Relaxed crystal structures

Mn2O(AsO4) (C2/c), relaxed in r2SCAN:
{"group": "C2/c", "cell": {"a": 8.264, "b": 7.76, "c": 7.149, "beta": 120.75}, "sites": [["Mn", "4a", 0, 0, 0], ["Mn", "4d", 0.25, 0.25, 0.5], ["As", "4e", 0, 0.6265, 0.25], ["O", "4e", 0, 0.0918, 0.25], ["O", "8f", 0.9636, 0.2433, 0.916], ["O", "8f", 0.3076, 0.0027, 0.1225]]}

MnO (P42/mnm), relaxed in r2SCAN:
{"group": "P4_2/mnm", "cell": {"a": 5.708, "c": 3.314}, "sites": [["Mn", "4f", 0.1777, 0.1777, 0], ["O", "4g", 0.183, 0.817, 0]]}

CeMnO3 (Pnma), relaxed in r2SCAN:
{"group": "Pnma", "cell": {"a": 5.776, "b": 7.718, "c": 5.437}, "sites": [["Ce", "4c", 0.0602, 0.25, 0.9878], ["Mn", "4b", 0, 0, 0.5], ["O", "4c", 0.4744, 0.25, 0.093], ["O", "8d", 0.3139, 0.0474, 0.7062]]}

Mn2O3 (C2/c), relaxed in r2SCAN:
{"group": "I2/a", "cell": {"a": 7.173, "b": 5.366, "c": 5.371, "beta": 99.03}, "sites": [["Mn", "8f", 0.344, -0.0051, 0.2981], ["O", "8f", 0.4047, 0.8703, 0.6479], ["O", "4e", 0.25, 0.3396, 0.5]]}

MnO2 (P42/m), relaxed in r2SCAN:
{"group": "P4_2/m", "cell": {"a": 9.315, "c": 2.848}, "sites": [["Mn", "2c", 0, 0.5, 0], ["Mn", "4j", 0.2344, 0.9824, 0], ["O", "4j", 0.0846, 0.8478, 0], ["O", "4j", 0.4051, 0.0954, 0], ["O", "4j", 0.1124, 0.33, 0]]}
